Relaxed structures: GeSb2S4

Biaxial strain was applied to GeSb2S4 in the (0001) plane. Positive strain is tensile. Indices refer to the conventional cell of the ordered crystal (R-3m). The atoms and the rest of the lattice relaxed, so that the only stress is the imposed one.

GeSb2S4 (R-3m), -1% biaxial strain in the (0001) plane, relaxed in r2SCAN+rVV10 (our DFT code):
{"group": "R-3m", "cell": {"a": 3.826, "c": 37.62}, "sites": [["Ge", "3a", 0, 0, 0], ["S", "6c", 0, 0, 0.1285], ["S", "6c", 0, 0, 0.2925], ["Sb", "6c", 0, 0, 0.4233]]}

GeSb2S4 (R-3m), -1% biaxial strain in the (0001) plane, relaxed in rVV10 (our DFT code):
{"group": "R-3m", "cell": {"a": 3.909, "c": 37.654}, "sites": [["Ge", "3a", 0, 0, 0], ["S", "6c", 0, 0, 0.1307], ["S", "6c", 0, 0, 0.2915], ["Sb", "6c", 0, 0, 0.4252]]}

GeSb2S4 (R-3m), -2% biaxial strain in the (0001) plane, relaxed in r2SCAN+rVV10 (our DFT code):
{"group": "R-3m", "cell": {"a": 3.788, "c": 37.95}, "sites": [["Ge", "3a", 0, 0, 0], ["S", "6c", 0, 0, 0.1286], ["S", "6c", 0, 0, 0.2926], ["Sb", "6c", 0, 0, 0.4232]]}

GeSb2S4 (R-3m), -2% biaxial strain in the (0001) plane, relaxed in rVV10 (our DFT code):
{"group": "R-3m", "cell": {"a": 3.869, "c": 38.002}, "sites": [["Ge", "3a", 0, 0, 0], ["S", "6c", 0, 0, 0.1307], ["S", "6c", 0, 0, 0.2916], ["Sb", "6c", 0, 0, 0.4251]]}

GeSb2S4 (R-3m), -3% biaxial strain in the (0001) plane, relaxed in r2SCAN+rVV10 (our DFT code):
{"group": "R-3m", "cell": {"a": 3.749, "c": 38.279}, "sites": [["Ge", "3a", 0, 0, 0], ["S", "6c", 0, 0, 0.1286], ["S", "6c", 0, 0, 0.2927], ["Sb", "6c", 0, 0, 0.4232]]}

GeSb2S4 (R-3m), -3% biaxial strain in the (0001) plane, relaxed in rVV10 (our DFT code):
{"group": "R-3m", "cell": {"a": 3.83, "c": 38.345}, "sites": [["Ge", "3a", 0, 0, 0], ["S", "6c", 0, 0, 0.1307], ["S", "6c", 0, 0, 0.2917], ["Sb", "6c", 0, 0, 0.4249]]}

GeSb2S4 (R-3m), -3% biaxial strain in the (0001) plane, relaxed in LDA (CP2K):
{"group": "R-3m", "cell": {"a": 3.713, "c": 36.776}, "sites": [["Ge", "3a", 0, 0, 0], ["S", "6c", 0, 0, 0.1329], ["S", "6c", 0, 0, 0.2922], ["Sb", "6c", 0, 0, 0.4251]]}

GeSb2S4 (R-3m), -3% biaxial strain in the (0001) plane, other dimensions held, relaxed in r2SCAN+rVV10 (our DFT code):
{"group": "R-3m", "cell": {"a": 3.749, "c": 37.284}, "sites": [["Ge", "3a", 0, 0, 0], ["S", "6c", 0, 0, 0.1308], ["S", "6c", 0, 0, 0.2921], ["Sb", "6c", 0, 0, 0.4245]]}

GeSb2S4 (R-3m), -3% biaxial strain in the (0001) plane, other dimensions held, relaxed in rVV10 (our DFT code):
{"group": "R-3m", "cell": {"a": 3.83, "c": 37.287}, "sites": [["Ge", "3a", 0, 0, 0], ["S", "6c", 0, 0, 0.1327], ["S", "6c", 0, 0, 0.2911], ["Sb", "6c", 0, 0, 0.4261]]}
